Relaxed surfaces of InPO4 (I41/amd)

Miller indices refer to the conventional cell with roughly a = 6.7 Å, c = 5.9 Å. A slab's termination, or an adsorbate's site, needn't be the most stable one. Unless it was free, the lattice is the bulk crystal's, which may come from another functional.

A (100) slab (8 In, 32 O and 8 P atoms), relaxed in r2SCAN:
48
Lattice="5.9034 0 0 0 6.6886 0 0 0 26.7539" pbc="T T F"
O 0.29 1.672 7.168
O 5.613 5.016 7.168
O 4.116 0.504 8.245
O 4.116 2.841 8.245
O 1.787 3.848 8.245
O 1.787 6.185 8.245
P 5.155 1.672 8.276
P 0.749 5.016 8.276
In 2.118 1.672 8.409
In 3.786 5.016 8.409
O 0.144 1.672 9.562
O 5.759 5.016 9.562
O 2.694 1.672 10.518
O 3.21 5.016 10.518
O 4.659 0.479 11.712
In 0.719 1.672 11.703
P 3.681 1.672 11.709
O 4.659 2.865 11.712
O 1.244 3.823 11.712
P 2.222 5.016 11.709
In 5.185 5.016 11.703
O 1.244 6.209 11.712
O 2.7 1.672 12.898
O 3.203 5.016 12.898
O 0.251 1.672 13.856
O 5.652 5.016 13.856
O 4.196 0.479 15.042
P 5.174 1.672 15.045
O 4.196 2.865 15.042
O 1.708 3.823 15.042
P 0.73 5.016 15.045
O 1.708 6.209 15.042
In 2.233 1.672 15.051
In 3.67 5.016 15.051
O 0.258 1.672 16.236
O 5.645 5.016 16.236
O 2.808 1.672 17.191
O 3.096 5.016 17.191
In 0.834 1.672 18.345
In 5.07 5.016 18.345
O 4.739 0.504 18.509
P 3.701 1.672 18.478
O 4.739 2.841 18.509
O 1.165 3.848 18.509
P 2.203 5.016 18.478
O 1.165 6.185 18.509
O 2.661 1.672 19.586
O 3.242 5.016 19.586

A (310) slab (10 In, 40 O and 10 P atoms), relaxed in r2SCAN:
60
Lattice="5.9034 0 0 -2.9517 10.5755 0 0 0 26.1169" pbc="T T F"
O 2.473 9.846 7.19
O 1.789 0.448 7.763
O 3.143 6.439 8.208
P -2.288 10.062 8.216
In 0.654 9.969 8.365
O -1.384 8.822 8.571
O 1.066 7.899 8.855
O 2.647 3.281 9.314
P 2.125 6.81 9.266
In -0.929 6.862 9.4
O 2.741 10.507 9.442
O 1.099 5.698 9.629
O -1.199 4.77 9.92
O 3.155 0.127 10.336
P 3.694 3.667 10.347
In 0.827 3.718 10.478
O 3.016 7.232 10.481
O 4.751 2.555 10.663
O 1.241 1.671 11.165
O -0.311 7.55 11.397
P 2.207 0.521 11.488
In 5.17 0.542 11.459
O 2.826 4.091 11.571
O -1.731 9.975 11.882
O 1.666 9.055 12.123
O 0.272 4.39 12.461
P 0.697 7.923 12.515
In 3.623 7.931 12.518
O 3.228 0.898 12.584
O 1.679 6.79 12.889
O 4.225 5.901 13.228
O -0.276 1.217 13.533
P -0.697 4.768 13.602
In 2.28 4.76 13.599
O -0.272 8.301 13.656
O 4.237 3.636 13.994
O 1.731 2.715 14.235
O 3.078 8.6 14.546
P 0.745 1.595 14.629
In 3.685 1.573 14.658
O 0.311 5.14 14.72
O 1.711 0.444 14.951
O 1.152 10.135 15.454
O 2.887 5.459 15.636
In -0.827 8.972 15.639
O -0.204 1.988 15.781
P 2.209 9.024 15.77
O 1.199 7.921 16.197
O -1.099 6.993 16.488
O 3.163 2.183 16.675
In 0.929 5.829 16.717
O 3.257 9.41 16.802
P 3.778 5.881 16.851
O -1.066 4.792 17.262
O 1.384 3.869 17.546
In -0.654 2.722 17.752
P 2.288 2.629 17.901
O 2.76 6.252 17.909
O 1.162 1.667 18.353
O 3.43 2.845 18.927

A (110) slab (6 In, 24 O and 6 P atoms), relaxed in r2SCAN:
36
Lattice="5.575 0 0 -2.4495 5.0081 0 0 0 27.8475" pbc="T T F"
O 3.801 0.641 7.089
O 0.549 1.863 7.089
P -0.612 1.252 7.917
In 0.95 3.756 8.08
O -0.961 2.518 8.784
O 2.862 4.994 8.784
O 1.929 2.531 9.564
O -0.028 4.981 9.564
P 2.175 1.252 10.392
In -1.837 3.756 10.368
O 0.952 0.838 11.232
O 3.399 1.666 11.232
O -0.277 3.355 11.892
O 2.178 4.157 11.892
In -0.612 1.252 12.742
P 0.95 3.756 12.738
O 3.195 0.025 13.579
O 1.155 2.479 13.579
O 0.407 0.025 14.269
O 3.943 2.479 14.269
In 2.175 1.252 15.105
P -1.837 3.756 15.11
O 2.51 3.355 15.955
O -0.609 4.157 15.955
O 3.739 0.838 16.615
O 0.611 1.666 16.615
P -0.612 1.252 17.456
In 0.95 3.756 17.48
O -0.859 2.531 18.283
O 2.76 4.981 18.283
O 1.827 2.518 19.063
O 0.074 4.994 19.063
In -1.837 3.756 19.767
P 2.175 1.252 19.931
O 1.014 0.641 20.758
O 3.336 1.863 20.758
